Relaxed crystal structures

NaLiHg2 (Cmcm), relaxed in r2SCAN:
{"group": "Cmcm", "cell": {"a": 6.925, "b": 10.232, "c": 4.946}, "sites": [["Na", "4c", 0, 0.1311, 0.25], ["Li", "4c", 0, 0.6654, 0.25], ["Hg", "8g", 0.2163, 0.3997, 0.25]]}

LiLaBi2 (P4/nmm), relaxed in r2SCAN:
{"group": "P4/nmm", "origin": 2, "cell": {"a": 4.565, "c": 10.981}, "sites": [["La", "2c", 0.25, 0.25, 0.2427], ["Li", "2b", 0.75, 0.25, 0.5], ["Bi", "2a", 0.75, 0.25, 0], ["Bi", "2c", 0.25, 0.25, 0.6575]]}

LiYSb2 (P4/nmm), relaxed in r2SCAN:
{"group": "P4/nmm", "origin": 2, "cell": {"a": 4.235, "c": 10.979}, "sites": [["Y", "2c", 0.25, 0.25, 0.2306], ["Li", "2b", 0.75, 0.25, 0.5], ["Sb", "2a", 0.75, 0.25, 0], ["Sb", "2c", 0.25, 0.25, 0.6677]]}

LiLaAs2 (P4/nmm), relaxed in r2SCAN:
{"group": "P4/nmm", "origin": 2, "cell": {"a": 4.019, "c": 10.912}, "sites": [["La", "2c", 0.25, 0.25, 0.2333], ["Li", "2b", 0.75, 0.25, 0.5], ["As", "2a", 0.75, 0.25, 0], ["As", "2c", 0.25, 0.25, 0.6534]]}

LiLaSb2 (P21/m), relaxed in r2SCAN:
{"group": "P2_1/m", "cell": {"a": 4.375, "b": 4.358, "c": 11.328, "beta": 89.68}, "sites": [["La", "2e", 0.2532, 0.25, 0.2368], ["Li", "2e", 0.75, 0.25, 0.5002], ["Sb", "2e", 0.7651, 0.25, 0.0007], ["Sb", "2e", 0.2479, 0.25, 0.6576]]}

LiLaSb2 (I4/mmm), relaxed in r2SCAN:
{"group": "I4/mmm", "cell": {"a": 4.362, "c": 22.724}, "sites": [["La", "4e", 0, 0, 0.1171], ["Li", "4d", 0, 0.5, 0.25], ["Sb", "4c", 0, 0.5, 0], ["Sb", "4e", 0, 0, 0.3289]]}

LiSrBi2 (P4/nmm), relaxed in r2SCAN:
{"group": "P4/nmm", "origin": 2, "cell": {"a": 4.615, "c": 11.394}, "sites": [["Sr", "2c", 0.25, 0.25, 0.2547], ["Li", "2b", 0.75, 0.25, 0.5], ["Bi", "2a", 0.75, 0.25, 0], ["Bi", "2c", 0.25, 0.25, 0.6438]]}

NaLiBi2 (P4/mmm), relaxed in r2SCAN:
{"group": "P4/mmm", "cell": {"a": 3.367, "c": 9.214}, "sites": [["Li", "1a", 0, 0, 0], ["Na", "1b", 0, 0, 0.5], ["Bi", "2h", 0.5, 0.5, 0.2305]]}

KLiBi2 (P4/mmm), relaxed in r2SCAN:
{"group": "P4/mmm", "cell": {"a": 3.404, "c": 9.962}, "sites": [["Li", "1a", 0, 0, 0], ["K", "1b", 0, 0, 0.5], ["Bi", "2h", 0.5, 0.5, 0.2156]]}
